Relaxed structures: P63/mmc Li3P(10-11) on P63mc ZnO(10-10)

2 cells of Li3P(10-11) on 4 of ZnO(10-10), with [1-210] along [2-42-3]; the film is strained by −0.5% and −4.4% in the plane and +1.1% along its normal. The learned potential PET-MAD placed the film on the substrate, for up to three pairs of terminations. DFT then relaxed up to 6 Å on each side of the interface, with the rest of the substrate held and the rest of the film rigid, and the same atoms of each slab alone.

The interface (84 Li, 64 O, 28 P and 64 Zn atoms), relaxed in r2SCAN+rVV10:
240
Lattice="6.4641 5.2019 0 -6.4641 5.2019 0 0 0 57.6" pbc="T T F"
O -1.619 3.217 6.607
O 1.613 3.217 6.607
O -1.619 8.418 6.607
O 1.613 8.418 6.607
Zn -4.855 5.027 6.931
Zn -1.623 5.027 6.931
Zn 1.609 5.027 6.931
Zn 4.841 5.027 6.931
Zn -3.235 2.608 7.409
Zn -0.003 2.608 7.409
Zn 3.229 2.608 7.409
Zn -0.003 7.809 7.409
O -0.007 0.644 7.536
O -3.239 5.846 7.536
O -0.007 5.845 7.536
O 3.225 5.846 7.536
O -3.233 3.234 9.366
O -0.001 3.234 9.366
O 3.231 3.235 9.366
Zn -3.234 5.194 9.438
Zn -0.002 5.194 9.438
Zn 3.231 5.194 9.438
O -0.001 8.436 9.366
Zn -0.002 10.396 9.438
Zn -1.617 2.624 10.283
Zn 1.615 2.624 10.283
O -4.849 5.846 10.315
O -1.617 5.846 10.315
O 1.615 5.846 10.315
O 4.847 5.846 10.315
Zn -1.617 7.826 10.283
Zn 1.615 7.826 10.283
O -1.616 3.228 12.169
O 1.616 3.228 12.169
Zn -4.848 5.204 12.169
Zn -1.616 5.204 12.169
Zn 1.616 5.204 12.169
Zn 4.848 5.204 12.169
O -1.616 8.43 12.169
O 1.616 8.43 12.169
O 0 0.627 13.102
Zn -3.232 2.603 13.102
Zn 0 2.603 13.102
Zn 3.232 2.603 13.102
O -3.232 5.829 13.102
O 0 5.829 13.102
O 3.232 5.829 13.102
Zn 0 7.805 13.102
Zn 0 0.002 14.968
O -3.232 3.228 14.968
O 0 3.228 14.968
O 3.232 3.228 14.968
Zn -3.232 5.204 14.968
Zn 0 5.204 14.968
Zn 3.232 5.204 14.968
O 0 8.43 14.968
Zn -1.616 2.603 15.901
Zn 1.616 2.603 15.901
O -4.848 5.829 15.901
O -1.616 5.829 15.901
O 1.616 5.829 15.901
O 4.848 5.829 15.901
Zn -1.616 7.805 15.901
Zn 1.616 7.805 15.901
O -1.616 3.228 17.767
O 1.616 3.228 17.767
Zn -4.848 5.204 17.767
Zn -1.616 5.204 17.767
Zn 1.616 5.204 17.767
Zn 4.848 5.204 17.767
O -1.616 8.43 17.767
O 1.616 8.43 17.767
O 0 0.627 18.7
Zn -3.232 2.603 18.7
Zn 0 2.603 18.7
Zn 3.232 2.603 18.7
O -3.232 5.829 18.7
O 0 5.829 18.7
O 3.232 5.829 18.7
Zn 0 7.805 18.7
Zn 0 0.002 20.566
O -3.232 3.228 20.566
O 0 3.228 20.566
O 3.232 3.228 20.566
Zn -3.232 5.204 20.566
Zn 0 5.204 20.566
Zn 3.232 5.204 20.566
O 0 8.43 20.566
Zn -1.616 2.603 21.499
Zn 1.616 2.603 21.499
O -4.848 5.829 21.499
O -1.616 5.829 21.499
O 1.616 5.829 21.499
O 4.848 5.829 21.499
Zn -1.616 7.805 21.499
Zn 1.616 7.805 21.499
Zn -4.838 5.184 23.339
Zn -1.61 5.166 23.343
Zn 1.584 5.189 23.335
O -1.609 3.204 23.398
O 1.543 3.224 23.352
Zn 4.869 5.21 23.383
O -1.595 8.407 23.396
O 1.682 8.422 23.363
O 0.046 0.669 24.244
O 3.203 5.856 24.171
Zn -3.306 7.733 24.158
Zn 0.094 7.748 24.233
O -3.222 5.772 24.289
O -0.019 5.786 24.306
Zn -3.202 2.604 24.396
Zn -0.02 2.634 24.416
O 3.059 3.221 25.997
Zn 3.021 5.208 26
Zn -3.156 5.115 26.145
Zn -6.293 5.276 26.097
O 0.162 8.483 26.09
Zn -0.055 5.164 26.198
O -3.127 3.149 26.323
O -0.073 3.171 26.36
Zn -1.626 7.924 26.359
O 4.804 5.467 26.714
O 1.538 5.943 27.001
O -1.629 6.105 27
O -4.711 5.844 27.17
Zn -1.618 2.157 27.29
Zn 1.641 2.681 27.304
Zn 1.636 7.912 27.316
Li 4.569 4.617 28.336
Li -3.035 6.212 28.399
Li -0.484 6.535 28.545
Li -5.538 5.168 28.697
Li 2.302 5.909 28.68
Li -0.296 3.684 29.038
P 2.291 3.571 29.411
P -1.147 1.346 29.574
P 1.252 8.041 29.73
Li -2.736 3.135 29.941
P -1.716 5.353 30.224
Li 0.873 2.059 30.622
Li 3.846 4.912 30.73
Li 0.763 5.354 30.711
Li -2.99 7.269 31.055
Li 0.044 9.809 31.147
Li -0.561 7.184 31.574
Li -3.634 4.717 31.707
Li 2.108 7.305 32.122
Li -1.171 1.414 32.203
Li -1.157 4.547 32.319
Li 2.116 3.708 32.363
P 1.398 1.23 32.796
P 4.651 3.831 32.762
P 0.81 5.564 33.335
P -2.534 2.975 33.464
Li 0.101 3.01 33.92
Li 3.333 5.611 33.92
Li -3.13 7.338 33.919
Li 0.102 9.939 33.919
Li -3.788 4.757 34.473
Li -0.556 7.358 34.473
Li -1.193 4.741 35.036
Li 2.039 7.342 35.036
Li 1.382 1.287 35.589
Li -1.852 2.162 35.591
Li 4.614 3.888 35.589
Li 1.38 4.763 35.591
P -2.517 6.512 36.123
P 0.715 9.113 36.123
P 0.077 3.052 36.709
P 3.309 5.653 36.709
Li 2.641 3.071 37.244
Li -3.822 4.798 37.243
Li 5.873 5.672 37.244
Li -0.59 7.399 37.243
Li -1.249 4.819 37.797
Li 1.983 7.42 37.797
Li -1.885 2.201 38.36
Li 1.347 4.802 38.36
Li 0.688 2.223 38.915
Li 3.92 4.824 38.915
Li -2.542 6.55 38.913
Li 0.69 9.151 38.913
P -3.209 3.972 39.447
P 0.023 6.573 39.447
P -0.615 0.513 40.033
P 2.617 3.114 40.033
Li -1.282 4.86 40.567
Li -4.515 5.733 40.568
Li 1.95 7.461 40.567
Li -1.283 8.334 40.568
Li -1.941 2.279 41.121
Li 1.291 4.88 41.121
Li 0.655 2.263 41.684
Li 3.887 4.864 41.684
Li -3.234 4.011 42.237
Li -0.002 6.612 42.237
Li -3.237 7.486 42.239
Li -0.004 10.087 42.239
P -0.669 4.033 42.772
P 2.563 6.634 42.772
P -4.539 5.776 43.357
P -1.307 8.377 43.357
Li -1.974 2.32 43.891
Li 1.258 4.921 43.891
Li -1.975 5.795 43.892
Li 1.257 8.396 43.892
Li 0.599 2.34 44.445
Li 3.831 4.941 44.445
Li -3.269 7.526 45.008
Li -0.037 10.127 45.008
Li -0.694 4.072 45.561
Li -3.929 4.947 45.563
Li 2.538 6.673 45.561
Li -0.697 7.548 45.563
P -1.34 1.514 46.078
P 1.892 4.115 46.078
P -1.987 5.818 46.661
P 1.245 8.418 46.661
Li -2.705 3.312 47.11
Li 0.527 5.913 47.11
Li 0.638 2.355 47.151
Li 3.87 4.956 47.151
Li -3.26 7.596 47.784
Li -0.028 10.197 47.784
Li -3.897 4.977 48.597
Li -0.665 7.578 48.597
Li -1.19 4.766 48.687
Li 2.042 7.367 48.687
Li -1.383 1.599 48.792
Li 1.849 4.2 48.792
P 1.233 1.665 49.385
P 4.465 4.266 49.385
P -2.687 3.27 50.086
P 0.545 5.871 50.086
Li 3.064 2.709 50.517
Li 6.296 5.31 50.517
Li -0.093 3.324 50.554
Li 3.139 5.925 50.554
Li -1.689 5.305 51.062
Li 1.543 7.906 51.062

The strained slab of P63/mmc Li3P(10-11) alone (84 Li and 28 P atoms), relaxed in r2SCAN+rVV10:
112
Lattice="6.4641 5.2019 0 -6.4641 5.2019 0 0 0 35.84" pbc="T T F"
Li 4.309 4.357 6.561
Li -0.247 3.517 6.948
Li -3.314 6.767 6.933
Li -5.723 4.745 6.988
Li 2.749 6.269 7.128
Li -0.289 6.899 7.1
P -1.1 1.058 7.59
P 2.229 3.715 7.602
P -1.734 5.414 8.173
P 1.427 8.013 8.234
Li -2.5 3.026 8.321
Li 0.827 2.024 8.731
Li 0.822 5.378 8.833
Li 3.912 4.814 8.981
Li -2.972 7.285 9.386
Li 0.049 9.766 9.415
Li -3.742 4.642 9.737
Li -0.456 7.193 9.87
Li -1.119 1.3 10.414
Li -1.187 4.619 10.425
Li 2.119 7.262 10.432
Li 2.088 3.723 10.515
P 1.43 1.209 10.956
P 4.663 3.789 11.018
P 0.785 5.528 11.548
P -2.461 2.953 11.602
Li 0.124 2.978 12.106
Li 3.356 5.579 12.106
Li -3.107 7.306 12.105
Li 0.125 9.907 12.105
Li -3.766 4.725 12.659
Li -0.534 7.326 12.659
Li -1.171 4.709 13.222
Li 2.061 7.31 13.222
Li 1.405 1.255 13.775
Li -1.83 2.13 13.777
Li 4.637 3.856 13.775
Li 1.402 4.731 13.777
P -2.494 6.48 14.309
P 0.738 9.081 14.309
P 0.099 3.02 14.895
P 3.331 5.621 14.895
Li 2.664 3.039 15.43
Li -3.799 4.766 15.429
Li 5.896 5.64 15.43
Li -0.567 7.367 15.429
Li -1.226 4.787 15.983
Li 2.006 7.388 15.983
Li -1.863 2.169 16.546
Li 1.369 4.77 16.546
Li 0.71 2.191 17.101
Li 3.942 4.792 17.101
Li -2.52 6.518 17.099
Li 0.713 9.119 17.099
P -3.186 3.94 17.634
P 0.046 6.541 17.634
P -0.593 0.481 18.219
P 2.639 3.082 18.219
Li -1.259 4.828 18.753
Li -4.493 5.701 18.754
Li 1.973 7.429 18.753
Li -1.26 8.302 18.754
Li -1.918 2.247 19.307
Li 1.314 4.848 19.307
Li 0.677 2.231 19.87
Li 3.909 4.832 19.87
Li -3.212 3.979 20.423
Li 0.02 6.58 20.423
Li -3.214 7.454 20.425
Li 0.018 10.055 20.425
P -0.646 4.001 20.957
P 2.586 6.602 20.957
P -4.517 5.744 21.543
P -1.285 8.345 21.543
Li -1.952 2.288 22.077
Li 1.28 4.889 22.077
Li -1.953 5.763 22.078
Li 1.279 8.364 22.078
Li 0.622 2.308 22.631
Li 3.854 4.909 22.631
Li -3.247 7.494 23.194
Li -0.015 10.095 23.194
Li -0.672 4.04 23.747
Li -3.906 4.915 23.749
Li 2.56 6.641 23.747
Li -0.674 7.516 23.749
P -1.317 1.482 24.264
P 1.915 4.083 24.264
P -1.965 5.786 24.847
P 1.267 8.386 24.847
Li 0.66 2.323 25.337
Li -2.683 3.28 25.296
Li 3.892 4.924 25.337
Li 0.549 5.881 25.296
Li -3.238 7.564 25.97
Li -0.006 10.165 25.97
Li -3.875 4.945 26.783
Li -0.643 7.546 26.783
Li -1.167 4.734 26.873
Li 2.065 7.335 26.873
Li -1.36 1.567 26.978
Li 1.872 4.168 26.978
P 1.256 1.633 27.571
P 4.488 4.234 27.571
P -2.665 3.238 28.271
P 0.567 5.839 28.271
Li 3.086 2.677 28.703
Li -0.071 3.292 28.74
Li 6.318 5.278 28.703
Li 3.161 5.893 28.74
Li -1.667 5.273 29.248
Li 1.565 7.874 29.248

The strained slab of P63/mmc Li3P(10-11) alone (84 Li and 28 P atoms), relaxed in r2SCAN+rVV10:
112
Lattice="6.4641 5.2019 0 -6.4641 5.2019 0 0 0 35.84" pbc="T T F"
Li -0.345 6.303 6.929
Li -3.505 7.385 6.902
Li -0.62 9.628 6.921
Li -4.033 4.298 7.02
Li 2.497 6.141 7.127
Li -0.868 3.471 7.188
P 1.53 3.884 7.724
P 4.842 6.367 7.791
P -2.328 5.531 8.134
P 0.903 8.06 8.139
Li 0.412 1.96 8.689
Li -2.952 2.84 8.849
Li 3.512 4.66 8.824
Li 0.393 5.486 9.03
Li -0.361 9.902 9.426
Li -3.603 7.278 9.46
Li -1.065 7.339 9.664
Li -4.242 4.701 9.814
Li -1.697 4.732 10.433
Li 4.835 6.471 10.42
Li 1.566 3.805 10.472
Li 1.49 7.379 10.483
P 0.931 1.231 10.995
P 4.158 3.818 11.003
P -2.98 3.002 11.554
P 0.26 5.589 11.571
Li -0.394 3.021 12.1
Li 2.838 5.622 12.1
Li -3.625 7.349 12.099
Li -0.393 9.95 12.099
Li -4.284 4.769 12.654
Li -1.052 7.37 12.654
Li -1.689 4.752 13.216
Li 1.543 7.353 13.216
Li 0.887 1.299 13.769
Li -2.348 2.173 13.771
Li 4.119 3.9 13.769
Li 0.884 4.774 13.771
P -3.012 6.523 14.304
P 0.22 9.124 14.304
P -0.419 3.064 14.889
P 2.813 5.665 14.889
Li 2.146 3.083 15.424
Li -4.317 4.81 15.423
Li 5.378 5.684 15.424
Li -1.085 7.411 15.423
Li -1.744 4.83 15.977
Li 1.488 7.431 15.977
Li -2.381 2.213 16.54
Li 0.851 4.814 16.54
Li 0.192 2.235 17.095
Li 3.424 4.836 17.095
Li -3.037 6.562 17.093
Li 0.195 9.163 17.093
P -3.704 3.983 17.628
P -0.472 6.584 17.628
P 2.121 3.125 18.213
P 5.353 5.726 18.213
Li -1.777 4.871 18.747
Li -5.011 5.745 18.748
Li 1.455 7.472 18.747
Li -1.778 8.346 18.748
Li -2.436 2.29 19.302
Li 0.796 4.891 19.302
Li 0.159 2.274 19.864
Li 3.391 4.875 19.864
Li 2.732 2.296 20.419
Li -3.73 4.022 20.417
Li 5.964 4.897 20.419
Li -0.498 6.623 20.417
P -1.164 4.045 20.952
P 2.068 6.646 20.952
P -5.035 5.787 21.537
P -1.803 8.388 21.537
Li -2.47 2.331 22.071
Li 0.762 4.932 22.071
Li -2.471 5.806 22.072
Li 0.761 8.407 22.072
Li 0.104 2.352 22.625
Li 3.336 4.953 22.625
Li 2.699 2.336 23.188
Li 5.931 4.936 23.188
Li -1.19 4.084 23.741
Li -4.424 4.958 23.743
Li 2.042 6.684 23.741
Li -1.192 7.559 23.743
P -1.834 1.506 24.27
P 1.398 4.107 24.27
P -2.513 5.877 24.819
P 0.719 8.478 24.819
Li 0.145 2.344 25.369
Li -3.165 3.267 25.364
Li 3.377 4.945 25.369
Li 0.067 5.867 25.364
Li 2.691 2.38 26.098
Li 5.923 4.981 26.098
Li -4.442 4.991 26.396
Li -1.21 7.592 26.396
Li -1.909 1.631 26.859
Li 1.323 4.231 26.859
Li -1.91 5.066 27.033
Li 1.322 7.667 27.033
P 0.76 1.6 27.695
P 3.993 4.201 27.695
P -3.149 3.26 28.041
P 0.083 5.861 28.041
Li -0.782 3.588 28.64
Li 2.45 6.188 28.64
Li 2.166 3.171 28.881
Li -4.305 5.106 28.934
Li 5.398 5.772 28.881
Li -1.073 7.707 28.934

The interface (84 Li, 64 O, 28 P and 64 Zn atoms), relaxed in r2SCAN+rVV10:
240
Lattice="6.4641 5.2019 0 -6.4641 5.2019 0 0 0 60.48" pbc="T T F"
O -1.619 3.217 6.982
O 1.613 3.217 6.982
O -1.619 8.418 6.982
O 1.613 8.418 6.982
Zn -4.855 5.027 7.306
Zn -1.623 5.027 7.306
Zn 1.609 5.027 7.306
Zn 4.841 5.027 7.306
Zn -3.235 2.608 7.784
Zn -0.003 2.608 7.784
Zn 3.229 2.608 7.784
Zn -0.003 7.809 7.784
O -0.007 0.644 7.911
O -3.239 5.846 7.911
O -0.007 5.845 7.911
O 3.225 5.846 7.911
O -3.233 3.234 9.74
O -0.001 3.234 9.74
O 3.231 3.235 9.74
O -0.001 8.436 9.74
Zn -3.234 5.194 9.813
Zn -0.002 5.194 9.813
Zn 3.231 5.194 9.813
Zn -0.002 10.396 9.813
Zn -1.617 2.624 10.658
Zn 1.615 2.624 10.658
O -4.849 5.846 10.69
O -1.617 5.846 10.69
O 1.615 5.846 10.69
O 4.847 5.846 10.69
Zn -1.617 7.826 10.658
Zn 1.615 7.826 10.658
O -1.616 3.228 12.544
O 1.616 3.228 12.544
Zn -4.848 5.204 12.544
Zn -1.616 5.204 12.544
Zn 1.616 5.204 12.544
Zn 4.848 5.204 12.544
O -1.616 8.43 12.544
O 1.616 8.43 12.544
O 0 0.627 13.477
Zn -3.232 2.603 13.477
Zn 0 2.603 13.477
Zn 3.232 2.603 13.477
O -3.232 5.829 13.477
O 0 5.829 13.477
O 3.232 5.829 13.477
Zn 0 7.805 13.477
Zn 0 0.002 15.343
O -3.232 3.228 15.343
O 0 3.228 15.343
O 3.232 3.228 15.343
Zn -3.232 5.204 15.343
Zn 0 5.204 15.343
Zn 3.232 5.204 15.343
O 0 8.43 15.343
Zn -1.616 2.603 16.276
Zn 1.616 2.603 16.276
O -4.848 5.829 16.276
O -1.616 5.829 16.276
O 1.616 5.829 16.276
O 4.848 5.829 16.276
Zn -1.616 7.805 16.276
Zn 1.616 7.805 16.276
O -1.616 3.228 18.142
O 1.616 3.228 18.142
Zn -4.848 5.204 18.142
Zn -1.616 5.204 18.142
Zn 1.616 5.204 18.142
Zn 4.848 5.204 18.142
O -1.616 8.43 18.142
O 1.616 8.43 18.142
O 0 0.627 19.075
Zn -3.232 2.603 19.075
Zn 0 2.603 19.075
Zn 3.232 2.603 19.075
O -3.232 5.829 19.075
O 0 5.829 19.075
O 3.232 5.829 19.075
Zn 0 7.805 19.075
Zn 0 0.002 20.941
O -3.232 3.228 20.941
O 0 3.228 20.941
O 3.232 3.228 20.941
Zn -3.232 5.204 20.941
Zn 0 5.204 20.941
Zn 3.232 5.204 20.941
O 0 8.43 20.941
Zn -1.616 2.603 21.874
Zn 1.616 2.603 21.874
O -4.848 5.829 21.874
O -1.616 5.829 21.874
O 1.616 5.829 21.874
O 4.848 5.829 21.874
Zn -1.616 7.805 21.874
Zn 1.616 7.805 21.874
O -1.593 3.229 23.743
O 1.557 3.24 23.72
Zn -4.882 5.211 23.742
Zn -1.571 5.201 23.721
Zn 4.799 5.208 23.744
O 1.654 8.426 23.738
Zn 1.635 5.205 23.753
O -1.646 8.428 23.752
O -3.216 5.86 24.535
O -0.048 0.622 24.636
Zn 3.143 2.619 24.629
Zn 3.284 7.746 24.633
Zn 0.015 7.799 24.563
Zn -0.007 2.591 24.737
O 0.027 5.833 24.688
O 3.216 5.787 24.77
Zn -3.165 5.107 26.338
O -3.203 3.134 26.523
O 3.075 3.278 26.52
Zn 6.349 5.289 26.546
O 0.026 8.464 26.479
O 0.051 3.165 26.61
Zn -0.009 5.129 26.561
Zn 3.244 5.251 26.749
Zn -1.684 7.796 26.866
Zn 1.607 7.573 27.102
O -4.807 5.577 27.161
O -1.647 5.965 27.225
Zn 1.621 2.302 27.594
O 1.536 5.762 27.646
O 4.862 5.922 27.624
Zn -1.611 2.77 27.696
Li -4.377 4.892 28.81
Li -2.173 6.142 28.99
Li 0.912 4.497 29.06
Li -1.018 1.027 29.421
P -1.596 3.948 29.732
P 1.797 1.865 29.868
Li -2.866 2.578 31.091
Li -0.051 2.77 31.339
Li -3.241 5.295 31.332
Li -5.758 5.439 31.386
Li 2.625 2.855 31.822
Li -0.718 5.231 31.78
Li -0.849 8.521 31.926
Li 2.348 5.917 32.114
P 4.91 5.897 32.34
P 1.671 8.553 32.442
P -2.145 6.805 33.118
P 1.05 4.222 33.162
Li -2.846 2.436 33.64
Li 3.658 4.173 33.703
Li 0.373 6.781 33.674
Li 0.216 10.044 33.762
Li -0.252 2.388 34.14
Li -3.554 5.04 34.124
Li 2.308 2.397 34.685
Li -0.932 4.996 34.697
Li 1.652 4.978 35.325
Li 4.887 5.853 35.323
Li -1.58 7.579 35.325
Li 1.655 8.454 35.323
P -2.244 3.229 35.858
P -5.476 5.83 35.858
P 3.582 4.088 36.444
P 0.349 6.689 36.444
Li -0.317 2.342 36.977
Li -3.549 4.943 36.977
Li 2.914 6.67 36.979
Li -0.318 9.271 36.979
Li 2.256 2.321 37.532
Li -0.976 4.922 37.532
Li 1.62 4.939 38.094
Li -1.613 7.54 38.094
Li -2.269 3.191 38.647
Li 4.192 4.917 38.649
Li -5.501 5.792 38.647
Li 0.96 7.518 38.649
P 0.296 3.168 39.182
P -2.936 5.769 39.182
P 2.889 6.627 39.768
P -0.343 9.229 39.768
Li -1.01 1.407 40.303
Li 2.223 2.281 40.301
Li -4.242 4.008 40.303
Li -1.009 4.881 40.301
Li 1.564 4.861 40.856
Li -1.668 7.462 40.856
Li 4.16 4.877 41.418
Li 0.927 7.478 41.418
Li 0.271 3.129 41.971
Li -2.961 5.73 41.971
Li 3.5 7.457 41.973
Li 0.268 10.057 41.973
P 2.836 3.107 42.506
P -0.396 5.708 42.506
P -1.035 1.364 43.092
P -4.267 3.965 43.092
Li 1.53 1.345 43.627
Li -1.702 3.946 43.627
Li 1.531 4.82 43.625
Li -1.701 7.421 43.625
Li 4.104 4.8 44.18
Li 0.872 7.401 44.18
Li 3.467 7.417 44.742
Li 0.235 10.018 44.742
Li -0.424 2.193 45.297
Li 2.811 3.068 45.295
Li -3.656 4.794 45.297
Li -0.422 5.669 45.295
P 2.144 5.646 45.83
P -1.088 8.247 45.83
P 1.505 1.303 46.416
P -1.727 3.904 46.416
Li 4.071 4.759 46.949
Li 0.838 7.36 46.949
Li 0.837 3.885 46.951
Li -2.394 6.486 46.951
Li 3.412 7.337 47.495
Li 0.179 9.938 47.495
Li -0.452 2.133 48.047
Li -3.684 4.734 48.047
Li 2.092 2.07 48.643
Li -1.14 4.671 48.643
Li 2.134 5.587 48.569
Li -1.098 8.188 48.569
P 4.689 5.567 49.121
P 1.457 8.168 49.121
P 0.863 3.869 49.815
P -2.369 6.47 49.815
Li 3.363 3.766 50.022
Li 0.131 6.367 50.022
Li 3.337 7.227 50.268
Li 0.105 9.828 50.268
Li -0.512 2.023 50.805
Li -3.744 4.624 50.805
Li 2.061 1.932 51.332
Li -1.171 4.533 51.332
Li 4.641 5.588 52.062
Li 1.409 8.188 52.062
P -2.532 2.822 52.448
P -5.764 5.423 52.448
Li -0.499 2.043 53.553
Li -3.731 4.644 53.553

The strained slab of P63/mmc Li3P(10-11) alone (84 Li and 28 P atoms), relaxed in r2SCAN+rVV10:
112
Lattice="6.4641 5.2019 0 -6.4641 5.2019 0 0 0 38.4" pbc="T T F"
Li -0.283 2.454 6.782
Li -3.516 5.053 6.783
P 1.772 1.697 7.868
P -1.46 4.298 7.867
Li 1.063 4.125 8.213
Li -2.165 6.724 8.21
Li -2.798 2.62 9.006
Li -6.031 5.216 9.002
Li -0.212 2.533 9.536
Li -3.448 5.14 9.536
Li 2.41 2.539 10.025
Li -0.828 5.133 10.028
Li 2.375 6.004 10.294
Li -0.857 8.606 10.299
P 4.882 5.912 10.531
P 1.651 8.514 10.531
P 1.056 4.193 11.195
P -2.176 6.794 11.196
Li -2.817 2.5 11.681
Li -6.043 5.108 11.677
Li 0.371 6.771 11.75
Li 3.602 4.172 11.754
Li -0.277 2.428 12.279
Li -3.505 5.025 12.279
Li 2.317 2.409 12.817
Li -0.915 5.013 12.819
Li 1.656 4.989 13.387
Li 4.891 5.864 13.386
Li -1.576 7.59 13.387
Li 1.659 8.465 13.386
P -2.24 3.24 13.92
P -5.472 5.841 13.92
P 3.586 4.099 14.506
P 0.353 6.7 14.506
Li -0.313 2.353 15.04
Li -3.545 4.954 15.04
Li 2.918 6.681 15.041
Li -0.314 9.282 15.041
Li 2.26 2.332 15.594
Li -0.972 4.933 15.594
Li 1.624 4.95 16.156
Li -1.608 7.55 16.156
Li -2.265 3.201 16.71
Li 4.196 4.928 16.711
Li -5.497 5.802 16.71
Li 0.964 7.529 16.711
P 0.3 3.179 17.244
P -2.932 5.78 17.244
P 2.893 6.638 17.83
P -0.339 9.239 17.83
Li -1.006 1.417 18.365
Li 2.227 2.291 18.364
Li -4.238 4.018 18.365
Li -1.005 4.892 18.364
Li 1.568 4.872 18.918
Li -1.664 7.473 18.918
Li 4.164 4.888 19.48
Li 0.931 7.489 19.48
Li 0.275 3.14 20.034
Li -2.957 5.741 20.034
Li 3.504 7.467 20.035
Li 0.272 10.068 20.035
P 2.84 3.118 20.568
P -0.392 5.718 20.568
P -1.031 1.375 21.154
P -4.263 3.976 21.154
Li 1.534 1.356 21.689
Li -1.698 3.957 21.689
Li 1.535 4.831 21.688
Li -1.697 7.432 21.688
Li 4.108 4.811 22.242
Li 0.876 7.411 22.242
Li 3.471 7.428 22.804
Li 0.239 10.029 22.804
Li -0.42 2.204 23.359
Li 2.815 3.079 23.358
Li -3.652 4.805 23.359
Li -0.417 5.68 23.358
P 2.148 5.657 23.892
P -1.084 8.258 23.892
P 1.509 1.314 24.478
P -1.723 3.915 24.478
Li 0.842 3.896 25.013
Li 4.075 4.77 25.012
Li -2.39 6.497 25.013
Li 0.843 7.37 25.012
Li 3.416 7.348 25.557
Li 0.184 9.949 25.557
Li -0.448 2.144 26.109
Li -3.68 4.745 26.109
Li 2.138 5.598 26.632
Li -1.094 8.199 26.632
Li 2.096 2.081 26.706
Li -1.136 4.682 26.706
P 4.693 5.578 27.183
P 1.461 8.179 27.183
P 0.867 3.88 27.877
P -2.365 6.481 27.877
Li 3.368 3.776 28.084
Li 0.136 6.377 28.084
Li 3.341 7.238 28.331
Li 0.109 9.839 28.331
Li -0.508 2.034 28.867
Li -3.74 4.635 28.867
Li 2.066 1.943 29.394
Li -1.167 4.544 29.394
Li 4.645 5.598 30.124
Li 1.413 8.199 30.124
P -2.528 2.833 30.511
P -5.76 5.434 30.511
Li -0.495 2.054 31.616
Li -3.727 4.655 31.616
